Relaxed surfaces of GaMn3Co4 (R-3m)

Miller indices refer to the conventional cell with roughly a = 4.0 Å, c = 19.7 Å. A slab's termination, or an adsorbate's site, needn't be the most stable one. Unless it was free, the lattice is the bulk crystal's, which may come from another functional.

A (11-20) slab with C added as an adsorbate (1 C, 40 Co, 10 Ga and 30 Mn atoms, net moment 2.4 μB), relaxed in r2SCAN with the first 48 atoms held:
81
Lattice="7.0177 0 0 -2.3392 13.2243 0 0 0 22.3833" pbc="T T F"
Ga 3.509 0 5.839
Ga -1.17 6.612 5.839
Co 1.179 0.775 5.915
Mn 5.848 1.692 5.907
Co 3.51 2.437 5.858
Mn 1.17 3.306 5.901
Co 5.847 4.175 5.858
Mn 3.509 4.921 5.907
Co 1.16 5.837 5.915
Co 3.518 7.387 5.915
Mn 1.169 8.304 5.907
Co -1.168 9.049 5.858
Mn 3.509 9.918 5.901
Co 1.168 10.787 5.858
Mn -1.169 11.533 5.907
Co 3.499 12.449 5.915
Co 4.675 0.801 7.898
Mn 2.36 1.708 7.908
Co 0.005 2.47 7.9
Mn 4.678 3.306 7.892
Co 2.334 4.142 7.9
Mn -0.021 4.904 7.908
Co 4.682 5.811 7.898
Co -0.003 7.413 7.898
Mn 4.699 8.32 7.908
Co 2.344 9.082 7.9
Mn 0 9.918 7.892
Co 4.674 10.754 7.9
Mn 2.318 11.516 7.908
Co 0.003 12.423 7.898
Ga 0 0 7.96
Ga 2.339 6.612 7.96
Ga 3.509 0 9.942
Co 1.191 0.812 9.942
Mn 5.851 1.693 9.942
Co 3.521 2.478 9.942
Mn 1.17 3.306 9.942
Co 5.836 4.134 9.942
Mn 3.506 4.919 9.942
Co 1.149 5.801 9.942
Ga -1.17 6.612 9.942
Co 3.53 7.424 9.942
Mn 1.173 8.305 9.942
Co -1.158 9.091 9.942
Mn 3.509 9.918 9.942
Co 1.158 10.746 9.942
Mn -1.173 11.532 9.942
Co 3.488 12.413 9.942
Ga 2.328 6.626 11.935
Mn 4.656 8.293 11.931
Mn 2.361 11.544 11.931
Ga -2.329 13.212 11.935
Co 4.677 0.808 11.967
Mn 2.359 1.714 11.98
Co 0.004 2.466 11.983
Mn 4.678 3.306 11.989
Co 2.335 4.147 11.983
Mn -0.02 4.898 11.98
Co 4.68 5.805 11.967
Co -0.018 7.405 12.009
Co 2.334 9.101 11.989
Mn 0 9.918 12.018
Co 4.684 10.737 11.989
Co 0.017 12.432 12.009
Co 1.167 0.764 13.974
Mn 5.842 1.655 13.963
Co 3.522 2.484 14.034
Mn 1.169 3.306 13.983
Co 5.834 4.129 14.034
Mn 3.515 4.958 13.963
Co 1.172 5.849 13.973
Co 3.538 7.447 13.965
Mn 1.184 8.333 14.031
Co -1.349 8.878 14.009
Mn 3.509 9.919 13.998
Co 1.348 10.959 14.009
Mn -1.184 11.504 14.032
Co 3.479 12.391 13.964
Ga 3.502 0.086 14.054
Ga 5.854 6.526 14.054
C 0 9.919 14.432

A (11-20) slab with CH3 added as an adsorbate (1 C, 40 Co, 10 Ga, 3 H and 30 Mn atoms, net moment 1.1 μB), relaxed in r2SCAN with the first 48 atoms held:
84
Lattice="7.0177 0 0 -2.3392 13.2243 0 0 0 22.3833" pbc="T T F"
Ga 3.509 0 5.839
Ga -1.17 6.612 5.839
Co 1.179 0.775 5.915
Mn 5.848 1.692 5.907
Co 3.51 2.437 5.858
Mn 1.17 3.306 5.901
Co 5.847 4.175 5.858
Mn 3.509 4.921 5.907
Co 1.16 5.837 5.915
Co 3.518 7.387 5.915
Mn 1.169 8.304 5.907
Co -1.168 9.049 5.858
Mn 3.509 9.918 5.901
Co 1.168 10.787 5.858
Mn -1.169 11.533 5.907
Co 3.499 12.449 5.915
Co 4.675 0.801 7.898
Mn 2.36 1.708 7.908
Co 0.005 2.47 7.9
Mn 4.678 3.306 7.892
Co 2.334 4.142 7.9
Mn -0.021 4.904 7.908
Co 4.682 5.811 7.898
Co -0.003 7.413 7.898
Mn 4.699 8.32 7.908
Co 2.344 9.082 7.9
Mn 0 9.918 7.892
Co 4.674 10.754 7.9
Mn 2.318 11.516 7.908
Co 0.003 12.423 7.898
Ga 0 0 7.96
Ga 2.339 6.612 7.96
Ga 3.509 0 9.942
Co 1.191 0.812 9.942
Mn 5.851 1.693 9.942
Co 3.521 2.478 9.942
Mn 1.17 3.306 9.942
Co 5.836 4.134 9.942
Mn 3.506 4.919 9.942
Co 1.149 5.801 9.942
Ga -1.17 6.612 9.942
Co 3.53 7.424 9.942
Mn 1.173 8.305 9.942
Co -1.158 9.091 9.942
Mn 3.509 9.918 9.942
Co 1.158 10.746 9.942
Mn -1.173 11.532 9.942
Co 3.488 12.413 9.942
Ga 0.025 0.017 11.949
Ga 2.34 6.609 11.923
Co 4.689 0.807 11.988
Mn 2.349 1.692 11.976
Co 0.002 2.475 11.976
Mn 4.677 3.307 11.985
Co 2.325 4.135 11.988
Mn -0.023 4.908 11.968
Co 4.681 5.814 11.983
Co -0.004 7.412 11.984
Mn 4.699 8.323 11.976
Co 2.343 9.081 11.983
Mn 0 9.919 11.991
Co 4.674 10.758 11.979
Mn 2.317 11.516 11.964
Co 0.002 12.423 11.97
Co 3.478 12.438 13.939
Ga 3.492 0.009 14.023
Co 1.15 0.831 14.045
Mn 5.865 1.685 13.983
Co 3.522 2.433 13.997
Mn 1.172 3.285 13.973
Co 5.845 4.18 13.999
Mn 3.504 4.918 13.976
Co 1.159 5.823 13.962
Ga -1.168 6.618 14.047
Co 3.518 7.385 13.97
Mn 1.167 8.3 13.976
Co -1.167 9.062 14.025
Mn 3.509 9.918 13.977
Co 1.167 10.788 14.023
Mn -1.172 11.556 13.966
C 0.387 1.937 15.678
H 0.754 2.918 16.044
H 6.369 1.895 16.069
H 0.941 1.195 16.266

A (11-20) slab (40 Co, 10 Ga and 30 Mn atoms), relaxed in r2SCAN with the first 48 atoms held:
80
Lattice="7.0177 0 0 -2.3392 13.2243 0 0 0 22.3833" pbc="T T F"
Ga 3.509 0 5.839
Ga -1.17 6.612 5.839
Co 1.179 0.775 5.915
Mn 5.848 1.692 5.907
Co 3.51 2.437 5.858
Mn 1.17 3.306 5.901
Co 5.847 4.175 5.858
Mn 3.509 4.921 5.907
Co 1.16 5.837 5.915
Co 3.518 7.387 5.915
Mn 1.169 8.304 5.907
Co -1.168 9.049 5.858
Mn 3.509 9.918 5.901
Co 1.168 10.787 5.858
Mn -1.169 11.533 5.907
Co 3.499 12.449 5.915
Co 4.675 0.801 7.898
Mn 2.36 1.708 7.908
Co 0.005 2.47 7.9
Mn 4.678 3.306 7.892
Co 2.334 4.142 7.9
Mn -0.021 4.904 7.908
Co 4.682 5.811 7.898
Co -0.003 7.413 7.898
Mn 4.699 8.32 7.908
Co 2.344 9.082 7.9
Mn 0 9.918 7.892
Co 4.674 10.754 7.9
Mn 2.318 11.516 7.908
Co 0.003 12.423 7.898
Ga 0 0 7.96
Ga 2.339 6.612 7.96
Ga 3.509 0 9.942
Co 1.191 0.812 9.942
Mn 5.851 1.693 9.942
Co 3.521 2.478 9.942
Mn 1.17 3.306 9.942
Co 5.836 4.134 9.942
Mn 3.506 4.919 9.942
Co 1.149 5.801 9.942
Ga -1.17 6.612 9.942
Co 3.53 7.424 9.942
Mn 1.173 8.305 9.942
Co -1.158 9.091 9.942
Mn 3.509 9.918 9.942
Co 1.158 10.746 9.942
Mn -1.173 11.532 9.942
Co 3.488 12.413 9.942
Ga 0.001 0 11.926
Ga 2.34 6.612 11.924
Co 4.676 0.801 11.984
Mn 2.357 1.706 11.974
Co 0.004 2.471 11.982
Mn 4.678 3.306 11.991
Co 2.334 4.141 11.982
Mn -0.02 4.905 11.973
Co 4.681 5.811 11.985
Co -0.002 7.413 11.984
Mn 4.699 8.32 11.973
Co 2.345 9.083 11.983
Mn 0 9.918 11.992
Co 4.674 10.754 11.982
Mn 2.32 11.517 11.973
Co 0.003 12.422 11.982
Ga 3.508 -0.001 14.039
Co 1.18 0.781 13.974
Mn 5.848 1.691 13.974
Co 3.508 2.436 14.023
Mn 1.169 3.307 13.979
Co 5.848 4.175 14.023
Mn 3.508 4.921 13.975
Co 1.159 5.836 13.967
Ga -1.169 6.613 14.043
Co 3.519 7.388 13.967
Mn 1.171 8.302 13.975
Co -1.169 9.05 14.024
Mn 3.51 9.918 13.98
Co 1.17 10.786 14.025
Mn -1.17 11.536 13.975
Co 3.497 12.448 13.967
